Relaxed structures from a DFT study of XeF2 adsorbed on a free monolayer of MoS2, with one top S in 16 missing

They can include metastable forms and reference structures, such as a clean host or a free molecule. Learned potentials proposed many of the starting structures, and made any amorphous part.

A slab (F2Mo16S31Xe), relaxed in r2SCAN+rVV10 with the first atom held:
50
Lattice="12.6927 0 0 -6.3464 10.9922 0 0 0 24" pbc="T T F"
S 1.587 0.916 5.052
S 11.07 0.927 5.034
S 4.733 0.953 5.046
S 1.571 6.429 5.049
S 4.764 6.423 5.041
S 7.893 6.431 5.044
S -3.212 9.197 5.027
S -0.018 9.178 5.034
S 3.151 9.199 5.024
S 6.334 9.18 5.017
S 7.906 0.944 5.051
S -0.019 3.677 5.059
S 3.156 3.681 5.064
S 6.317 3.687 5.056
S 9.496 3.686 5.055
S -1.615 6.437 5.054
Mo -0.02 1.822 6.597
Mo 3.153 1.847 6.62
Mo 9.499 1.849 6.607
Mo 6.322 1.855 6.608
Mo -1.613 4.6 6.61
Mo 1.571 4.598 6.611
Mo 4.741 4.606 6.619
Mo 7.905 4.605 6.607
Mo -3.22 7.378 6.605
Mo -0.019 7.355 6.6
Mo 3.174 7.361 6.587
Mo 6.327 7.36 6.579
Mo -4.775 10.076 6.594
Mo -1.618 10.091 6.566
Mo 1.565 10.097 6.596
Mo 4.737 10.092 6.561
F 6.273 9.191 7.772
S 11.094 0.897 8.146
S 7.891 6.46 8.15
S -0.04 9.185 8.149
S 3.176 9.188 8.137
S 1.556 0.892 8.16
S 4.737 0.913 8.161
S 7.909 0.932 8.159
S -0.022 3.667 8.156
S 3.152 3.684 8.173
S 6.326 3.686 8.173
S 9.495 3.688 8.164
S -1.619 6.448 8.155
S 1.579 6.446 8.15
S 4.763 6.469 8.154
S -3.256 9.175 8.196
F -4.714 8.641 9.571
Xe 5.34 9.486 11.326

A slab (F2Mo16S31Xe), relaxed in r2SCAN+rVV10 with the first atom held:
50
Lattice="12.6927 0 0 -6.3464 10.9922 0 0 0 24" pbc="T T F"
S 1.587 0.916 5.052
S 11.066 0.923 5.045
S 1.568 6.42 5.046
S 4.753 6.401 5.023
S 7.904 6.393 5.022
S 3.149 9.201 5.041
S 6.329 9.178 5.009
S 4.743 0.932 5.086
S 7.903 0.938 5.079
S -0.026 3.671 5.061
S 3.158 3.665 5.068
S 6.328 3.671 5.084
S 9.486 3.678 5.079
S -1.62 6.423 5.058
S -3.199 9.194 5.053
S -0.028 9.187 5.067
Mo 6.343 7.33 6.526
Mo -0.022 1.82 6.602
Mo 3.148 1.839 6.633
Mo 6.326 1.847 6.645
Mo 9.502 1.84 6.628
Mo -1.614 4.592 6.621
Mo 1.569 4.589 6.612
Mo 4.739 4.594 6.622
Mo 7.911 4.616 6.644
Mo -3.233 7.338 6.604
Mo -0.02 7.343 6.602
Mo 3.17 7.355 6.581
Mo -4.795 10.079 6.578
Mo -1.617 10.088 6.633
Mo 1.569 10.093 6.624
Mo 4.75 10.087 6.569
F 6.325 9.189 7.802
S 4.781 6.465 8.13
S 3.195 9.171 8.146
S 1.546 0.887 8.161
S 4.732 0.925 8.195
S 7.919 0.927 8.192
S 11.102 0.889 8.161
S -0.021 3.662 8.164
S 3.148 3.683 8.178
S 6.321 3.69 8.197
S 9.499 3.679 8.183
S -1.619 6.441 8.153
S 1.583 6.435 8.151
S 7.904 6.452 8.198
S -3.241 9.165 8.164
S -0.022 9.162 8.174
F 8.974 5.905 9.799
Xe 6.626 8.805 11.128

A slab (F2Mo16S31Xe), relaxed in r2SCAN+rVV10 with the first atom held:
50
Lattice="12.6927 0 0 -6.3464 10.9922 0 0 0 24" pbc="T T F"
S 1.587 0.916 5.052
S 6.321 9.177 5.029
S 4.729 0.93 5.084
S 7.9 0.927 5.083
S 11.054 0.914 5.05
S -0.022 3.679 5.065
S 3.152 3.675 5.087
S 6.312 3.678 5.083
S 9.483 3.675 5.077
S -1.612 6.434 5.066
S 1.564 6.431 5.079
S 4.748 6.414 5.063
S 7.878 6.415 5.051
S -3.2 9.208 5.053
S -0.028 9.184 5.087
S 3.141 9.196 5.063
Mo -0.025 1.813 6.59
Mo 3.143 1.833 6.645
Mo 6.314 1.845 6.632
Mo 9.492 1.84 6.632
Mo -1.618 4.593 6.619
Mo 1.564 4.591 6.631
Mo 4.734 4.598 6.644
Mo 7.899 4.6 6.633
Mo -3.229 7.363 6.591
Mo -0.029 7.351 6.632
Mo 3.167 7.356 6.618
Mo 6.319 7.352 6.587
Mo -4.785 10.093 6.594
Mo -1.628 10.097 6.646
Mo 1.562 10.092 6.644
Mo 4.739 10.088 6.587
F 6.315 9.174 7.807
S 1.556 0.879 8.184
S 4.72 0.925 8.209
S 7.902 0.933 8.197
S 11.104 0.895 8.165
S -0.028 3.649 8.165
S 3.142 3.673 8.196
S 6.318 3.676 8.197
S 9.495 3.681 8.18
S -1.64 6.442 8.166
S 1.571 6.435 8.178
S 4.76 6.461 8.174
S 7.886 6.468 8.166
S -3.248 9.199 8.184
S -0.035 9.176 8.197
S 3.189 9.183 8.174
F -3.254 10.986 9.812
Xe 6.595 9.374 11.102
